Relaxed crystal structures

HfW2O8 (C2/m), relaxed in HSE06:
{"group": "C2/m", "cell": {"a": 10.177, "b": 5.286, "c": 7.019, "beta": 100.74}, "sites": [["Hf", "2a", 0, 0, 0], ["W", "4i", 0.2751, 0, 0.7015], ["O", "4i", 0.1238, 0, 0.7881], ["O", "8j", 0.3783, 0.2366, 0.8455], ["O", "4f", 0.25, 0.25, 0.5]]}

HfW2O8 (C2/c), relaxed in HSE06:
{"group": "I2/a", "cell": {"a": 13.314, "b": 5.311, "c": 10.405, "beta": 98.1}, "sites": [["Hf", "4e", 0.25, -0.0055, 0], ["W", "8f", 0.6032, 0.0069, 0.2932], ["O", "8f", 0.6542, 0.0147, 0.1443], ["O", "8f", 0.6467, 0.2428, 0.414], ["O", "8f", 0.6798, 0.7653, 0.3765], ["O", "8f", 0.5147, 0.3505, 0.216]]}

HfW2O8 (C2/c), relaxed in r2SCAN:
{"group": "C2/c", "cell": {"a": 10.197, "b": 5.228, "c": 13.075, "beta": 96}, "sites": [["Hf", "4a", 0, 0, 0], ["W", "8f", 0.3011, 0.0387, 0.3557], ["O", "8f", 0.1555, 0.099, 0.4195], ["O", "8f", 0.4361, 0.2626, 0.3794], ["O", "8f", 0.3765, 0.7867, 0.4347], ["O", "8f", 0.2205, 0.3761, 0.2629]]}

HfW2O8 (C2/c), relaxed in HSE06:
{"group": "C2/c", "cell": {"a": 10.226, "b": 5.245, "c": 13.185, "beta": 96.46}, "sites": [["Hf", "4a", 0, 0, 0], ["W", "8f", 0.2995, 0.033, 0.3557], ["O", "8f", 0.1539, 0.0878, 0.4168], ["O", "8f", 0.4309, 0.2607, 0.3824], ["O", "8f", 0.3768, 0.7859, 0.4345], ["O", "8f", 0.2198, 0.3689, 0.2611]]}

HfW2O8 (C2/c), relaxed in HSE06:
{"group": "C2/c", "cell": {"a": 9.701, "b": 12.036, "c": 4.977, "beta": 90.28}, "sites": [["Hf", "4e", 0, 0.3304, 0.25], ["W", "8f", 0.2425, 0.0871, 0.2427], ["O", "8f", 0.3614, 0.0657, 0.9279], ["O", "8f", 0.3768, 0.1638, 0.4101], ["O", "8f", 0.3457, 0.5385, 0.9563], ["O", "8f", 0.3701, 0.6936, 0.3596]]}

HfW2O8 (P2), relaxed in r2SCAN:
{"group": "P2", "cell": {"a": 4.957, "b": 5.864, "c": 4.859, "beta": 90.52}, "sites": [["W", "1a", 0, 0.19, 0], ["Hf", "1b", 0, 0.6552, 0.5], ["W", "1c", 0.5, 0.8383, 0], ["O", "2e", 0.1841, 0.8806, 0.2336], ["O", "2e", 0.6932, 0.099, 0.1818], ["O", "2e", 0.1293, 0.3834, 0.2506], ["O", "2e", 0.6588, 0.65, 0.2464]]}

ZrW2O8 (C2/m), relaxed in r2SCAN:
{"group": "C2/m", "cell": {"a": 9.66, "b": 6.036, "c": 6.011, "beta": 97.84}, "sites": [["Zr", "2a", 0, 0, 0], ["W", "4i", 0.365, 0, 0.3034], ["O", "4i", 0.1784, 0, 0.2414], ["O", "8j", 0.4076, 0.2557, 0.1734], ["O", "4i", 0.3926, 0, 0.5995]]}
